Relaxed surfaces of SbMgNiLi (F-43m)

Miller indices refer to the conventional cell with roughly a = 6.2 Å. A slab's termination, or an adsorbate's site, needn't be the most stable one. Unless it was free, the lattice is the bulk crystal's, which may come from another functional.

A (111) slab (2 Li, 2 Mg, 2 Ni and 2 Sb atoms), relaxed in RPBE with the first 4 atoms held:
8
Lattice="4.5285 0 0 -2.2643 3.9218 0 0 0 20.7906" pbc="T T F"
Sb 0 0 9.009
Li 0 2.615 9.933
Mg 2.264 1.307 10.858
Ni 0 0 11.782
Mg 0 2.615 7.21
Ni 2.264 1.307 8.322
Sb 0 2.615 12.626
Li 2.264 1.307 13.671

A (111) slab (2 Li, 2 Mg, 2 Ni and 2 Sb atoms), relaxed in RPBE with the first 4 atoms held:
8
Lattice="4.5285 0 0 -2.2643 3.9218 0 0 0 20.7906" pbc="T T F"
Mg 0 2.615 5.96
Ni 2.264 1.307 7.072
Sb 0 0 7.759
Li 0 2.615 8.683
Mg 2.264 1.307 9.763
Ni 0 0 10.602
Sb 0 2.615 11.44
Li 2.264 1.307 12.533

A (111) slab (2 Li, 2 Mg, 2 Ni and 2 Sb atoms), relaxed in RPBE with the first 4 atoms held:
8
Lattice="4.5285 0 0 -2.2643 3.9218 0 0 0 20.7906" pbc="T T F"
Li 2.264 1.307 5.869
Sb 0 2.615 6.914
Ni 0 0 7.759
Mg 2.264 1.307 8.683
Li 0 2.615 9.682
Sb 0 0 10.816
Ni 2.264 1.307 11.309
Mg 0 2.615 12.459

A (111) slab with H added as an adsorbate (1 H, 6 Li, 6 Mg, 6 Ni and 6 Sb atoms), relaxed in RPBE with the first 12 atoms held:
25
Lattice="0 7.8436 0 -6.7928 3.9218 0 0 0 20.7906" pbc="T T F"
Li -2.264 1.307 5.869
Li -4.529 5.229 5.869
Li 0 5.229 5.869
Sb -4.529 2.615 6.914
Sb 0 2.615 6.914
Sb -2.264 6.536 6.914
Ni 0 0 7.759
Ni -2.264 3.922 7.759
Ni -4.529 7.844 7.759
Mg -2.264 1.307 8.683
Mg -4.529 5.229 8.683
Mg 0 5.229 8.683
Li -2.326 6.55 9.672
Li -6.774 6.578 9.68
Li -4.505 10.404 9.662
Sb -6.776 11.744 10.592
Sb -2.289 3.956 10.723
Sb -4.573 7.835 10.895
Ni -4.562 5.237 11.327
Ni -0.029 5.229 11.327
Ni -2.296 9.153 11.457
Mg -0.119 2.484 12.439
Mg -4.593 2.689 12.428
Mg -2.172 6.603 12.433
H -1.83 1.36 12.997

A (111) slab with H added as an adsorbate (1 H, 6 Li, 6 Mg, 6 Ni and 6 Sb atoms), relaxed in RPBE with the first 12 atoms held:
25
Lattice="0 7.8436 0 -6.7928 3.9218 0 0 0 20.7906" pbc="T T F"
Mg -4.529 2.615 5.96
Mg 0 2.615 5.96
Mg -2.264 6.536 5.96
Ni -2.264 1.307 7.072
Ni -4.529 5.229 7.072
Ni 0 5.229 7.072
Sb 0 0 7.759
Sb -2.264 3.922 7.759
Sb -4.529 7.844 7.759
Li -4.529 2.615 8.683
Li 0 2.615 8.683
Li -2.264 6.536 8.683
Mg -2.241 1.294 9.902
Mg -4.552 5.216 9.902
Mg 0 5.256 9.902
Ni 0 0 10.492
Ni -2.264 3.922 10.465
Ni -4.529 7.844 10.465
Sb -4.468 2.579 11.399
Sb 0 2.685 11.399
Sb -2.325 6.501 11.399
Li -1.352 0.781 13.024
Li -5.441 4.702 13.024
Li 0 6.282 13.024
H 0 0 13.993
